Relaxed structures from a DFT study of these cases:
- tricarbonyl(1,3-cyclohexadiene)ruthenium adsorbed on a full inhibitor layer of bis(dimethylamino)dimethylsilane (bound by SiMe2(NMe2)2 → SiC4H12N* + C2H6N*; 1.1 per nm²) on bare TiN(100)
- the reaction [C2H6N]* + Ru(chd)(CO)3 → [C2H6N]Ru(chd)(CO)2* + CO (Ru(chd)(CO)3 = tricarbonyl(1,3-cyclohexadiene)ruthenium) at a full inhibitor layer of bis(dimethylamino)dimethylsilane (bound by SiMe2(NMe2)2 → SiC4H12N* + C2H6N*; 1.1 per nm²) on bare TiN(100)
- tricarbonyl(1,3-cyclohexadiene)ruthenium adsorbed on a full inhibitor layer of bis(dimethylamino)dimethylsilane (bound by SiMe2(NMe2)2 → SiC4H12N* + C2H6N*; 1.1 per nm²), less one molecule per cell, on bare TiN(100)
- the reaction [C2H6N]* + Ru(chd)(CO)3 → [C2H6N]Ru(chd)(CO)2* + CO (Ru(chd)(CO)3 = tricarbonyl(1,3-cyclohexadiene)ruthenium) at a full inhibitor layer of bis(dimethylamino)dimethylsilane (bound by SiMe2(NMe2)2 → SiC4H12N* + C2H6N*; 1.1 per nm²), less one molecule per cell, on bare TiN(100)
- the reaction Ru(chd)(CO)3 → Ru(chd)(CO)2* + CO* (Ru(chd)(CO)3 = tricarbonyl(1,3-cyclohexadiene)ruthenium) at a full inhibitor layer of bis(dimethylamino)dimethylsilane (bound by SiMe2(NMe2)2 → SiC4H12N* + C2H6N*; 1.1 per nm²), less one molecule per cell, on bare TiN(100)
- the reaction Ru(chd)(CO)3 → C9H7O3Ru* + H* (by C-H scission, on the surface's metal atoms; Ru(chd)(CO)3 = tricarbonyl(1,3-cyclohexadiene)ruthenium) at a full inhibitor layer of bis(dimethylamino)dimethylsilane (bound by SiMe2(NMe2)2 → SiC4H12N* + C2H6N*; 1.1 per nm²), less one molecule per cell, on bare TiN(100)

They can include metastable forms and reference structures, such as a clean host or a free molecule. Learned potentials proposed many of the starting structures, and made any amorphous part.

A slab (C21H44N84O3RuSi2Ti80), relaxed in r2SCAN+rVV10 with the first 80 atoms held:
235
Lattice="13.3585 0 0 0 13.3585 0 0 0 27.5" pbc="T T F"
N 0 0 6
N 6.679 0 6
Ti 4.676 0.668 6
Ti 11.355 0.668 6
N 2.672 1.336 6
N 9.351 1.336 6
Ti 0.668 2.004 6
Ti 7.347 2.004 6
N 5.343 2.672 6
N 12.023 2.672 6
Ti 3.34 3.34 6
Ti 10.019 3.34 6
N 1.336 4.008 6
N 8.015 4.008 6
Ti 6.011 4.676 6
Ti 12.691 4.676 6
N 4.008 5.343 6
N 10.687 5.343 6
Ti 2.004 6.011 6
Ti 8.683 6.011 6
N 0 6.679 6
N 6.679 6.679 6
Ti 4.676 7.347 6
Ti 11.355 7.347 6
N 2.672 8.015 6
N 9.351 8.015 6
Ti 0.668 8.683 6
Ti 7.347 8.683 6
N 5.343 9.351 6
N 12.023 9.351 6
Ti 3.34 10.019 6
Ti 10.019 10.019 6
N 1.336 10.687 6
N 8.015 10.687 6
Ti 6.011 11.355 6
Ti 12.691 11.355 6
N 4.008 12.023 6
N 10.687 12.023 6
Ti 2.004 12.691 6
Ti 8.683 12.691 6
Ti 0 0 8.112
Ti 6.679 0 8.112
N 4.676 0.668 8.112
N 11.355 0.668 8.112
Ti 2.672 1.336 8.112
Ti 9.351 1.336 8.112
N 0.668 2.004 8.112
N 7.347 2.004 8.112
Ti 5.343 2.672 8.112
Ti 12.023 2.672 8.112
N 3.34 3.34 8.112
N 10.019 3.34 8.112
Ti 1.336 4.008 8.112
Ti 8.015 4.008 8.112
N 6.011 4.676 8.112
N 12.691 4.676 8.112
Ti 4.008 5.343 8.112
Ti 10.687 5.343 8.112
N 2.004 6.011 8.112
N 8.683 6.011 8.112
Ti 0 6.679 8.112
Ti 6.679 6.679 8.112
N 4.676 7.347 8.112
N 11.355 7.347 8.112
Ti 2.672 8.015 8.112
Ti 9.351 8.015 8.112
N 0.668 8.683 8.112
N 7.347 8.683 8.112
Ti 5.343 9.351 8.112
Ti 12.023 9.351 8.112
N 3.34 10.019 8.112
N 10.019 10.019 8.112
Ti 1.336 10.687 8.112
Ti 8.015 10.687 8.112
N 6.011 11.355 8.112
N 12.691 11.355 8.112
Ti 4.008 12.023 8.112
Ti 10.687 12.023 8.112
N 2.004 12.691 8.112
N 8.683 12.691 8.112
Ti 4.69 0.658 10.236
Ti 11.388 0.657 10.207
N 2.676 1.334 10.237
N 9.361 1.338 10.236
Ti 0.658 1.972 10.214
Ti 7.332 1.992 10.225
N 5.341 2.669 10.233
N 12.024 2.673 10.235
Ti 3.347 3.34 10.224
Ti 10.026 3.356 10.227
N 1.33 4.002 10.239
N 8.01 4.009 10.233
Ti 5.994 4.678 10.224
Ti 12.67 4.697 10.239
N 4.006 5.349 10.233
N 10.687 5.346 10.24
Ti 2.014 6.012 10.23
Ti 8.712 6.016 10.23
N 0.003 6.678 10.235
N 6.681 6.679 10.238
Ti 11.353 7.332 10.2
Ti 4.675 7.36 10.211
N 2.671 8.019 10.234
N 9.343 8.019 10.238
Ti 0.653 8.673 10.223
Ti 7.312 8.697 10.224
N 12.024 9.356 10.239
Ti 3.382 10.013 10.225
Ti 10.028 10.008 10.221
N 1.344 10.68 10.235
N 8.019 10.687 10.234
Ti 6.009 11.355 10.227
Ti 12.7 11.385 10.209
N 4.003 12.024 10.234
N 10.682 12.025 10.238
Ti 1.981 12.7 10.211
Ti 8.663 12.7 10.225
N 6.679 13.356 10.237
N 0.001 -0.001 10.252
N 5.345 9.353 10.253
Ti 2.578 1.366 12.219
Ti 9.365 1.366 12.219
Ti 12.047 2.654 12.225
Ti 5.363 2.764 12.225
Ti 1.339 4.009 12.215
Ti 8.011 4.008 12.215
Ti 0.098 6.656 12.24
Ti 6.668 6.659 12.221
Ti 2.683 8.038 12.222
Ti 9.272 8.056 12.223
Ti 12.044 9.434 12.22
Ti 1.326 10.684 12.211
Ti 8.019 10.686 12.221
Ti 3.979 11.929 12.226
Ti 10.666 12.033 12.225
N 11.348 0.67 12.347
Ti 10.636 5.23 12.317
Ti 3.978 5.344 12.279
N 4.672 7.337 12.326
N 6.014 11.369 12.337
N 2.016 12.68 12.333
Ti 6.807 13.343 12.304
N 0.665 2.009 12.37
N 7.345 2.013 12.367
N 3.331 3.327 12.376
N 10.018 3.32 12.404
N 6.015 4.681 12.39
N 12.696 4.678 12.38
N 2.002 6.019 12.388
N 8.677 6.021 12.369
N 0.665 8.689 12.384
N 7.352 8.68 12.386
N 3.333 10.018 12.363
N 10.022 10.02 12.387
N 12.683 11.343 12.362
N 8.709 12.694 12.393
Ti 5.364 9.337 12.516
Ti 0 13.327 12.53
N 4.657 0.673 12.644
N 11.359 7.375 12.711
Si 4.874 0.509 14.354
Si 11.38 7.081 14.411
N 5.266 9.267 14.526
N 0.01 13.293 14.519
N 6.588 0.069 14.643
O 3.95 5.351 14.593
N 10.678 5.449 14.675
H 0.505 6.44 14.678
H 3.177 9.398 14.721
H 3.896 11.535 14.66
H 12.899 1.948 14.794
H 7.292 2.056 14.849
H 0.788 11.36 14.79
H 5.076 2.973 14.909
H 12.518 4.426 14.873
H 8.679 6.126 14.863
H 7.327 9.185 14.883
H 6.207 11.35 14.851
H 9.334 8.415 15.035
H 2.741 12.833 15.042
H 8.506 0.797 15.105
H 11.071 3.444 15.148
H 8.911 4.39 15.104
H 7.904 11.844 15.066
C 3.793 12.537 15.1
H 3.459 2.351 15.202
C 13.105 7.074 15.159
H 0.149 8.089 15.19
C 4.047 8.975 15.234
C 12.746 0.981 15.284
C 7.456 1.068 15.275
C 4.522 2.099 15.269
C 11.522 4.429 15.31
C 9.347 5.382 15.29
H 3.876 7.89 15.347
C 6.388 8.833 15.313
H 10.815 9.319 15.299
C 0.113 12.076 15.277
C 6.859 12.121 15.26
H 11.653 0.837 15.405
H 6.459 7.726 15.38
C 10.369 8.324 15.379
H 12.499 11.558 15.399
C 3.725 5.401 15.725
H 13.028 6.71 16.189
H 4.062 12.406 16.154
H 13.175 1.062 16.296
H 4.775 1.973 16.325
H 4.056 9.391 16.258
H 0.512 12.257 16.288
H 7.293 1.106 16.361
H 11.605 4.588 16.393
H 9.404 5.524 16.378
H 10.334 8.05 16.439
H 6.33 9.204 16.352
H 6.725 12.164 16.35
H 6.642 5.953 16.619
H 6.3 3.692 16.882
O 0.886 3.71 17.567
C 1.805 4.397 17.589
Ru 3.355 5.514 17.587
C 2.329 7.13 17.571
O 1.772 8.13 17.606
C 6.439 5.714 17.666
C 6.169 4.212 17.833
H 5.328 7.602 17.935
C 5.263 6.538 18.139
H 7.335 6.012 18.225
H 4.435 2.935 18.34
C 4.767 3.968 18.351
H 6.89 3.766 18.529
C 4.554 6.152 19.321
C 4.279 4.77 19.437
H 4.141 6.868 20.022
H 3.659 4.381 20.235

A slab (C21H44N84O3RuSi2Ti80), relaxed in r2SCAN+rVV10 with the first 80 atoms held:
235
Lattice="13.3585 0 0 0 13.3585 0 0 0 27.5" pbc="T T F"
N 0 0 6
N 6.679 0 6
Ti 4.676 0.668 6
Ti 11.355 0.668 6
N 2.672 1.336 6
N 9.351 1.336 6
Ti 0.668 2.004 6
Ti 7.347 2.004 6
N 5.343 2.672 6
N 12.023 2.672 6
Ti 3.34 3.34 6
Ti 10.019 3.34 6
N 1.336 4.008 6
N 8.015 4.008 6
Ti 6.011 4.676 6
Ti 12.691 4.676 6
N 4.008 5.343 6
N 10.687 5.343 6
Ti 2.004 6.011 6
Ti 8.683 6.011 6
N 0 6.679 6
N 6.679 6.679 6
Ti 4.676 7.347 6
Ti 11.355 7.347 6
N 2.672 8.015 6
N 9.351 8.015 6
Ti 0.668 8.683 6
Ti 7.347 8.683 6
N 5.343 9.351 6
N 12.023 9.351 6
Ti 3.34 10.019 6
Ti 10.019 10.019 6
N 1.336 10.687 6
N 8.015 10.687 6
Ti 6.011 11.355 6
Ti 12.691 11.355 6
N 4.008 12.023 6
N 10.687 12.023 6
Ti 2.004 12.691 6
Ti 8.683 12.691 6
Ti 0 0 8.112
Ti 6.679 0 8.112
N 4.676 0.668 8.112
N 11.355 0.668 8.112
Ti 2.672 1.336 8.112
Ti 9.351 1.336 8.112
N 0.668 2.004 8.112
N 7.347 2.004 8.112
Ti 5.343 2.672 8.112
Ti 12.023 2.672 8.112
N 3.34 3.34 8.112
N 10.019 3.34 8.112
Ti 1.336 4.008 8.112
Ti 8.015 4.008 8.112
N 6.011 4.676 8.112
N 12.691 4.676 8.112
Ti 4.008 5.343 8.112
Ti 10.687 5.343 8.112
N 2.004 6.011 8.112
N 8.683 6.011 8.112
Ti 0 6.679 8.112
Ti 6.679 6.679 8.112
N 4.676 7.347 8.112
N 11.355 7.347 8.112
Ti 2.672 8.015 8.112
Ti 9.351 8.015 8.112
N 0.668 8.683 8.112
N 7.347 8.683 8.112
Ti 5.343 9.351 8.112
Ti 12.023 9.351 8.112
N 3.34 10.019 8.112
N 10.019 10.019 8.112
Ti 1.336 10.687 8.112
Ti 8.015 10.687 8.112
N 6.011 11.355 8.112
N 12.691 11.355 8.112
Ti 4.008 12.023 8.112
Ti 10.687 12.023 8.112
N 2.004 12.691 8.112
N 8.683 12.691 8.112
Ti 4.693 0.665 10.242
Ti 11.395 0.656 10.205
N 2.679 1.338 10.241
N 9.366 1.338 10.23
Ti 0.666 1.982 10.221
Ti 7.332 1.991 10.215
N 5.34 2.677 10.221
N 12.029 2.672 10.235
Ti 3.344 3.355 10.241
Ti 10.035 3.357 10.219
N 8.01 4.008 10.224
Ti 5.98 4.693 10.211
Ti 12.687 4.69 10.247
N 10.684 5.343 10.237
Ti 2.02 6.013 10.234
Ti 8.688 6.025 10.233
N 0.004 6.677 10.238
Ti 4.665 7.347 10.243
Ti 11.345 7.327 10.231
N 2.667 8.015 10.24
N 9.334 8.017 10.239
Ti 0.66 8.672 10.218
Ti 7.295 8.675 10.235
N 12.021 9.354 10.238
Ti 3.381 9.999 10.226
Ti 10.019 10.004 10.217
N 1.344 10.681 10.235
N 8.014 10.679 10.231
Ti 6.011 11.349 10.22
Ti 12.7 11.381 10.208
N 4.003 12.022 10.241
N 10.683 12.022 10.234
Ti 1.976 12.702 10.21
Ti 8.667 12.699 10.217
N 6.68 13.353 10.226
N 0.004 0.001 10.251
N 1.334 4.005 10.255
N 4.005 5.351 10.264
N 6.672 6.678 10.255
N 5.341 9.352 10.255
Ti 2.583 1.354 12.226
Ti 9.371 1.362 12.209
Ti 12.048 2.656 12.225
Ti 5.375 2.752 12.226
Ti 8.022 4.003 12.196
Ti 0.072 6.654 12.238
Ti 9.266 8.056 12.227
Ti 12.039 9.43 12.215
Ti 1.322 10.691 12.213
Ti 8.017 10.684 12.214
Ti 3.985 11.942 12.217
Ti 10.668 12.031 12.219
N 11.35 0.667 12.346
N 7.358 2.007 12.335
Ti 1.338 4.005 12.299
N 6.036 4.646 12.274
Ti 10.627 5.231 12.314
Ti 6.661 6.634 12.346
N 4.662 7.38 12.287
Ti 2.662 8.059 12.282
N 0.641 8.696 12.345
N 6.017 11.373 12.312
N 2.021 12.681 12.341
Ti 6.817 13.338 12.285
N 0.665 2 12.354
N 3.342 3.326 12.376
N 10.018 3.314 12.392
N 12.684 4.678 12.377
Ti 3.986 5.344 12.437
N 1.994 6.018 12.375
N 8.668 6.013 12.359
N 7.341 8.687 12.397
N 3.337 10.033 12.375
N 10.017 10.02 12.378
N 12.682 11.341 12.358
N 8.715 12.687 12.38
Ti 13.356 13.328 12.536
N 4.676 0.65 12.632
Ti 5.362 9.342 12.613
N 11.339 7.366 12.69
Si 5.046 0.805 14.325
H 5.806 3.309 14.37
C 4.887 5.778 14.426
Si 11.267 7.084 14.405
O 6.042 6.202 14.49
O 2.415 8.069 14.515
N 0.028 13.297 14.506
N 6.689 0.133 14.59
N 10.578 5.448 14.649
N 5.368 9.42 14.584
O 1.429 4.003 14.668
H 0.341 6.461 14.73
H 1.027 11.467 14.743
H 12.802 1.921 14.791
H 7.688 1.997 14.761
H 7.329 8.723 14.752
H 6.126 11.461 14.752
C 5.178 2.57 14.887
H 12.428 4.439 14.881
H 8.567 6.124 14.854
H 9.201 8.476 14.892
H 3.464 10.248 14.913
H 8.702 0.561 14.994
H 4.2 3.027 15.008
H 8.794 4.382 15.01
H 7.833 11.793 15.046
H 10.98 3.447 15.129
H 3.503 12.348 15.129
C 7.714 0.999 15.188
C 2.249 4.643 15.225
C 9.235 5.362 15.243
C 12.95 7.11 15.197
C 2.805 7.205 15.207
H 0 8.121 15.199
C 6.813 12.169 15.206
H 2.805 0.588 15.279
C 12.738 0.951 15.295
C 11.424 4.434 15.297
C 10.206 8.336 15.298
H 10.69 9.317 15.274
C 0.302 12.107 15.264
C 3.737 0.021 15.391
C 6.49 8.982 15.391
H 12.76 11.49 15.444
H 11.667 0.737 15.479
C 4.338 9.913 15.471
H 5.63 2.512 15.88
H 6.24 8.096 15.977
Ru 3.488 5.734 16.083
H 6.811 9.766 16.097
H 4.708 10.743 16.093
H 12.888 6.765 16.234
H 4.002 9.14 16.173
H 0.739 12.342 16.247
H 7.591 1.068 16.277
H 13.218 1.069 16.278
H 9.284 5.448 16.336
H 10.081 8.04 16.345
H 6.647 12.217 16.291
H 4.019 0.04 16.448
H 11.485 4.596 16.381
H 6.47 4.07 16.988
H 6.792 6.327 17.035
H 4.157 3.156 17.321
C 4.385 4.207 17.473
H 4.893 7.864 17.518
C 4.783 6.787 17.578
C 5.839 4.519 17.76
C 6.074 6.034 17.805
C 3.362 4.948 18.158
C 3.573 6.336 18.207
H 2.441 4.5 18.51
H 2.823 7.012 18.601
H 6.141 4.055 18.71
H 6.512 6.327 18.769

A slab (C21H44N84O3RuSi2Ti80), relaxed in r2SCAN+rVV10 with the first 80 atoms held:
235
Lattice="13.3585 0 0 0 13.3585 0 0 0 27.5" pbc="T T F"
N 0 0 6
N 6.679 0 6
Ti 4.676 0.668 6
Ti 11.355 0.668 6
N 2.672 1.336 6
N 9.351 1.336 6
Ti 0.668 2.004 6
Ti 7.347 2.004 6
N 5.343 2.672 6
N 12.023 2.672 6
Ti 3.34 3.34 6
Ti 10.019 3.34 6
N 1.336 4.008 6
N 8.015 4.008 6
Ti 6.011 4.676 6
Ti 12.691 4.676 6
N 4.008 5.343 6
N 10.687 5.343 6
Ti 2.004 6.011 6
Ti 8.683 6.011 6
N 0 6.679 6
N 6.679 6.679 6
Ti 4.676 7.347 6
Ti 11.355 7.347 6
N 2.672 8.015 6
N 9.351 8.015 6
Ti 0.668 8.683 6
Ti 7.347 8.683 6
N 5.343 9.351 6
N 12.023 9.351 6
Ti 3.34 10.019 6
Ti 10.019 10.019 6
N 1.336 10.687 6
N 8.015 10.687 6
Ti 6.011 11.355 6
Ti 12.691 11.355 6
N 4.008 12.023 6
N 10.687 12.023 6
Ti 2.004 12.691 6
Ti 8.683 12.691 6
Ti 0 0 8.112
Ti 6.679 0 8.112
N 4.676 0.668 8.112
N 11.355 0.668 8.112
Ti 2.672 1.336 8.112
Ti 9.351 1.336 8.112
N 0.668 2.004 8.112
N 7.347 2.004 8.112
Ti 5.343 2.672 8.112
Ti 12.023 2.672 8.112
N 3.34 3.34 8.112
N 10.019 3.34 8.112
Ti 1.336 4.008 8.112
Ti 8.015 4.008 8.112
N 6.011 4.676 8.112
N 12.691 4.676 8.112
Ti 4.008 5.343 8.112
Ti 10.687 5.343 8.112
N 2.004 6.011 8.112
N 8.683 6.011 8.112
Ti 0 6.679 8.112
Ti 6.679 6.679 8.112
N 4.676 7.347 8.112
N 11.355 7.347 8.112
Ti 2.672 8.015 8.112
Ti 9.351 8.015 8.112
N 0.668 8.683 8.112
N 7.347 8.683 8.112
Ti 5.343 9.351 8.112
Ti 12.023 9.351 8.112
N 3.34 10.019 8.112
N 10.019 10.019 8.112
Ti 1.336 10.687 8.112
Ti 8.015 10.687 8.112
N 6.011 11.355 8.112
N 12.691 11.355 8.112
Ti 4.008 12.023 8.112
Ti 10.687 12.023 8.112
N 2.004 12.691 8.112
N 8.683 12.691 8.112
Ti 4.694 0.661 10.235
Ti 11.391 0.659 10.207
N 2.677 1.333 10.239
N 9.363 1.338 10.236
Ti 0.663 1.987 10.226
Ti 7.333 1.989 10.225
N 5.339 2.669 10.233
N 12.024 2.674 10.238
Ti 3.332 3.329 10.229
Ti 10.023 3.357 10.228
N 1.331 4.002 10.241
N 8.013 4.008 10.23
Ti 6.006 4.668 10.218
N 4.006 5.349 10.235
N 10.689 5.344 10.239
Ti 1.995 6.005 10.231
Ti 8.707 6.019 10.226
N -0.001 6.679 10.234
N 6.678 6.679 10.236
Ti 11.353 7.332 10.219
Ti 4.677 7.374 10.198
N 2.67 8.017 10.231
N 9.343 8.019 10.233
Ti 0.657 8.675 10.222
Ti 7.315 8.697 10.225
N 12.024 9.357 10.237
Ti 3.378 10.016 10.22
Ti 10.026 10.009 10.219
N 1.343 10.684 10.234
N 8.018 10.687 10.234
Ti 6.009 11.35 10.227
Ti 12.7 11.384 10.208
N 4.003 12.026 10.238
N 10.683 12.026 10.237
Ti 1.979 12.705 10.212
Ti 8.664 12.699 10.224
N 6.679 13.352 10.233
N 0.002 0.003 10.253
Ti 12.683 4.69 10.25
N 5.344 9.354 10.255
Ti 2.583 1.361 12.225
Ti 9.365 1.365 12.218
Ti 12.049 2.655 12.227
Ti 5.365 2.767 12.231
Ti 8.008 4.008 12.213
Ti 3.984 5.352 12.219
Ti 0.096 6.661 12.236
Ti 6.666 6.657 12.221
Ti 2.682 8.038 12.222
Ti 9.264 8.059 12.219
Ti 12.046 9.441 12.215
Ti 1.327 10.687 12.211
Ti 8.017 10.684 12.221
Ti 3.98 11.93 12.224
Ti 10.668 12.036 12.223
N 11.349 0.671 12.349
Ti 1.348 4.017 12.278
Ti 10.63 5.231 12.313
N 4.669 7.326 12.32
N 6.011 11.36 12.343
N 2.019 12.681 12.337
Ti 6.809 13.335 12.298
N 0.667 2.004 12.364
N 7.346 2.01 12.368
N 3.348 3.333 12.375
N 10.016 3.32 12.404
N 6.006 4.686 12.397
N 12.688 4.685 12.381
N 2.016 6.028 12.391
N 8.674 6.021 12.363
N 0.663 8.692 12.383
N 7.346 8.68 12.392
N 3.33 10.02 12.357
N 10.021 10.022 12.381
N 12.684 11.348 12.366
N 8.711 12.691 12.389
Ti 5.357 9.331 12.516
Ti 0.001 13.331 12.531
N 4.666 0.664 12.652
N 11.351 7.376 12.675
Si 4.945 0.564 14.36
Si 11.308 7.122 14.378
N 5.186 9.174 14.521
N 0.025 13.325 14.522
N 6.631 0.018 14.631
H 3.088 9.11 14.604
H 5.396 3.044 14.739
O 1.477 4.091 14.663
N 10.64 5.484 14.671
H 0.441 6.594 14.707
H 7.472 1.951 14.837
H 12.883 1.976 14.764
H 6.121 11.323 14.843
H 0.829 11.407 14.803
H 3.845 11.687 14.814
H 12.487 4.488 14.851
H 8.623 6.116 14.85
H 9.2 8.414 14.905
H 7.232 9.188 14.974
H 7.849 11.707 15.016
H 8.601 0.605 15.06
H 3.752 2.573 15.14
H 8.896 4.388 15.095
H 3.891 7.601 15.134
C 3.966 8.711 15.127
H 2.75 13.054 15.097
C 4.789 2.238 15.176
H 11.062 3.495 15.184
C 13.012 7.209 15.163
H 0.011 8.242 15.154
H 10.647 9.357 15.218
C 6.829 12.051 15.235
C 3.787 12.717 15.197
C 7.577 0.951 15.252
C 12.767 1.018 15.283
C 11.505 4.489 15.312
C 9.307 5.389 15.28
H 6.431 7.647 15.332
C 10.225 8.351 15.287
C 6.299 8.75 15.333
C 0.155 12.121 15.296
H 11.683 0.857 15.449
H 12.549 11.594 15.446
C 1.833 4.322 15.74
H 5.093 2.167 16.225
H 12.935 6.881 16.203
H 3.881 9.036 16.179
H 7.438 0.992 16.341
H 13.232 1.132 16.278
H 10.149 8.079 16.345
H 6.727 12.1 16.328
H 0.574 12.321 16.295
H 4.028 12.651 16.264
H 11.606 4.673 16.393
H 9.355 5.534 16.368
H 6.17 9.044 16.389
O 5.469 5.173 16.744
H 1.877 7.322 16.904
C 4.379 4.907 16.975
Ru 2.57 4.571 17.483
C 2.64 2.678 17.74
C 2.141 6.742 17.783
O 2.709 1.548 17.927
H 0.079 5.945 18.004
H 4.053 7.65 18.056
C 1.1 5.951 18.366
C 3.202 7.353 18.672
H 2.808 8.276 19.113
C 1.521 5.032 19.357
C 2.927 5.045 19.633
H 4.721 6.206 19.725
H 0.836 4.311 19.785
C 3.642 6.372 19.769
H 3.299 4.246 20.267
H 3.436 6.787 20.763

A slab (C21H44N84O3RuSi2Ti80), relaxed in r2SCAN+rVV10 with the first 80 atoms held:
235
Lattice="13.3585 0 0 0 13.3585 0 0 0 27.5" pbc="T T F"
N 0 0 6
N 6.679 0 6
Ti 4.676 0.668 6
Ti 11.355 0.668 6
N 2.672 1.336 6
N 9.351 1.336 6
Ti 0.668 2.004 6
Ti 7.347 2.004 6
N 5.343 2.672 6
N 12.023 2.672 6
Ti 3.34 3.34 6
Ti 10.019 3.34 6
N 1.336 4.008 6
N 8.015 4.008 6
Ti 6.011 4.676 6
Ti 12.691 4.676 6
N 4.008 5.343 6
N 10.687 5.343 6
Ti 2.004 6.011 6
Ti 8.683 6.011 6
N 0 6.679 6
N 6.679 6.679 6
Ti 4.676 7.347 6
Ti 11.355 7.347 6
N 2.672 8.015 6
N 9.351 8.015 6
Ti 0.668 8.683 6
Ti 7.347 8.683 6
N 5.343 9.351 6
N 12.023 9.351 6
Ti 3.34 10.019 6
Ti 10.019 10.019 6
N 1.336 10.687 6
N 8.015 10.687 6
Ti 6.011 11.355 6
Ti 12.691 11.355 6
N 4.008 12.023 6
N 10.687 12.023 6
Ti 2.004 12.691 6
Ti 8.683 12.691 6
Ti 0 0 8.112
Ti 6.679 0 8.112
N 4.676 0.668 8.112
N 11.355 0.668 8.112
Ti 2.672 1.336 8.112
Ti 9.351 1.336 8.112
N 0.668 2.004 8.112
N 7.347 2.004 8.112
Ti 5.343 2.672 8.112
Ti 12.023 2.672 8.112
N 3.34 3.34 8.112
N 10.019 3.34 8.112
Ti 1.336 4.008 8.112
Ti 8.015 4.008 8.112
N 6.011 4.676 8.112
N 12.691 4.676 8.112
Ti 4.008 5.343 8.112
Ti 10.687 5.343 8.112
N 2.004 6.011 8.112
N 8.683 6.011 8.112
Ti 0 6.679 8.112
Ti 6.679 6.679 8.112
N 4.676 7.347 8.112
N 11.355 7.347 8.112
Ti 2.672 8.015 8.112
Ti 9.351 8.015 8.112
N 0.668 8.683 8.112
N 7.347 8.683 8.112
Ti 5.343 9.351 8.112
Ti 12.023 9.351 8.112
N 3.34 10.019 8.112
N 10.019 10.019 8.112
Ti 1.336 10.687 8.112
Ti 8.015 10.687 8.112
N 6.011 11.355 8.112
N 12.691 11.355 8.112
Ti 4.008 12.023 8.112
Ti 10.687 12.023 8.112
N 2.004 12.691 8.112
N 8.683 12.691 8.112
Ti 4.693 0.66 10.228
Ti 11.389 0.658 10.207
N 2.677 1.332 10.24
N 9.361 1.338 10.236
Ti 0.659 1.973 10.216
Ti 7.33 1.991 10.227
N 5.341 2.668 10.234
N 12.024 2.673 10.236
Ti 3.345 3.327 10.222
Ti 10.023 3.356 10.227
N 1.331 4.001 10.239
N 8.012 4.008 10.231
Ti 6.004 4.671 10.221
Ti 12.671 4.696 10.24
N 10.686 5.345 10.238
N 4.006 5.35 10.235
Ti 2 6.017 10.225
Ti 8.71 6.018 10.229
N -0.001 6.679 10.234
N 6.68 6.679 10.237
Ti 11.354 7.332 10.212
Ti 4.678 7.372 10.202
N 2.671 8.02 10.232
N 9.343 8.019 10.237
Ti 0.655 8.674 10.223
Ti 7.314 8.697 10.224
N 12.025 9.357 10.239
Ti 3.379 10.013 10.224
Ti 10.027 10.008 10.22
N 1.344 10.683 10.235
N 8.019 10.687 10.234
Ti 6.009 11.352 10.226
Ti 12.701 11.385 10.209
N 4.003 12.025 10.238
N 10.683 12.026 10.237
Ti 1.982 12.703 10.213
Ti 8.664 12.7 10.224
N 6.679 13.354 10.235
N 0.003 0 10.254
N 5.344 9.354 10.254
Ti 2.584 1.364 12.227
Ti 9.365 1.366 12.218
Ti 12.048 2.656 12.225
Ti 5.362 2.766 12.233
Ti 1.343 4.01 12.217
Ti 8.008 4.008 12.215
Ti 3.978 5.349 12.225
Ti 0.097 6.656 12.241
Ti 6.666 6.657 12.224
Ti 2.682 8.036 12.223
Ti 9.27 8.057 12.222
Ti 12.046 9.435 12.219
Ti 1.328 10.686 12.213
Ti 8.019 10.685 12.221
Ti 3.981 11.934 12.227
Ti 10.668 12.034 12.224
N 11.349 0.671 12.348
Ti 10.631 5.233 12.313
N 4.668 7.328 12.332
N 6.014 11.366 12.337
N 2.019 12.681 12.338
Ti 6.809 13.337 12.301
N 0.668 2.01 12.372
N 7.346 2.011 12.368
N 3.335 3.335 12.388
N 10.017 3.321 12.401
N 6.005 4.685 12.401
N 12.696 4.679 12.38
N 2.011 6.017 12.396
N 8.673 6.021 12.364
N 0.665 8.691 12.383
N 7.349 8.681 12.387
N 3.334 10.021 12.359
N 10.022 10.021 12.384
N 12.684 11.344 12.362
N 8.711 12.693 12.388
Ti 5.361 9.338 12.518
Ti 0.002 13.329 12.528
N 4.665 0.669 12.669
N 11.356 7.373 12.694
Si 4.943 0.539 14.377
Si 11.355 7.088 14.398
N 5.232 9.228 14.52
N 0.017 13.301 14.521
N 6.64 0.02 14.632
H 0.48 6.482 14.646
N 10.65 5.457 14.656
H 3.148 9.438 14.712
H 12.882 1.948 14.805
H 7.434 1.973 14.845
H 5.287 3.022 14.795
H 12.474 4.415 14.814
H 6.177 11.312 14.844
H 0.84 11.388 14.789
H 3.883 11.631 14.769
H 3.393 4.618 14.854
H 8.654 6.142 14.864
H 7.28 9.072 14.927
H 8.601 0.656 15.044
H 9.299 8.429 14.983
H 7.898 11.737 15.008
H 11.025 3.446 15.112
H 8.88 4.402 15.076
C 13.075 7.093 15.149
H 3.763 7.824 15.122
H 2.769 12.971 15.099
C 4.732 2.184 15.238
H 3.677 2.464 15.229
H 0.107 8.113 15.196
C 3.986 8.907 15.172
C 6.871 12.056 15.233
C 3.811 12.647 15.181
C 7.57 0.973 15.25
C 12.729 0.974 15.283
C 11.489 4.425 15.275
C 9.32 5.388 15.277
H 6.372 7.592 15.276
C 10.328 8.334 15.344
C 6.324 8.704 15.3
H 10.778 9.328 15.271
C 0.141 12.082 15.274
H 11.636 0.822 15.387
H 2.712 6.143 15.373
H 12.54 11.539 15.384
C 3.084 5.186 15.745
H 1.031 4.379 15.846
H 13.021 6.703 16.171
H 3.998 9.174 16.241
H 4.065 12.545 16.242
H 7.443 1 16.341
H 13.136 1.044 16.307
H 5.054 2.116 16.283
H 5.165 4.893 16.306
H 6.774 12.101 16.327
H 0.526 12.266 16.289
C 1.948 4.453 16.423
H 11.588 4.577 16.357
H 9.384 5.511 16.366
H 10.273 8.06 16.403
H 6.239 8.985 16.363
C 4.268 5.389 16.698
H 4.518 6.449 16.777
C 2.216 3.368 17.318
H 1.582 2.493 17.391
O 1.855 8.113 17.816
C 3.957 4.843 18.075
C 1.805 7.011 18.123
C 3.297 3.578 18.207
Ru 1.799 5.147 18.542
C 13.275 4.887 18.743
H 4.678 5.091 18.847
O 12.14 4.752 18.856
H 3.521 2.87 18.996
C 2.074 5.27 20.431
O 2.29 5.347 21.553
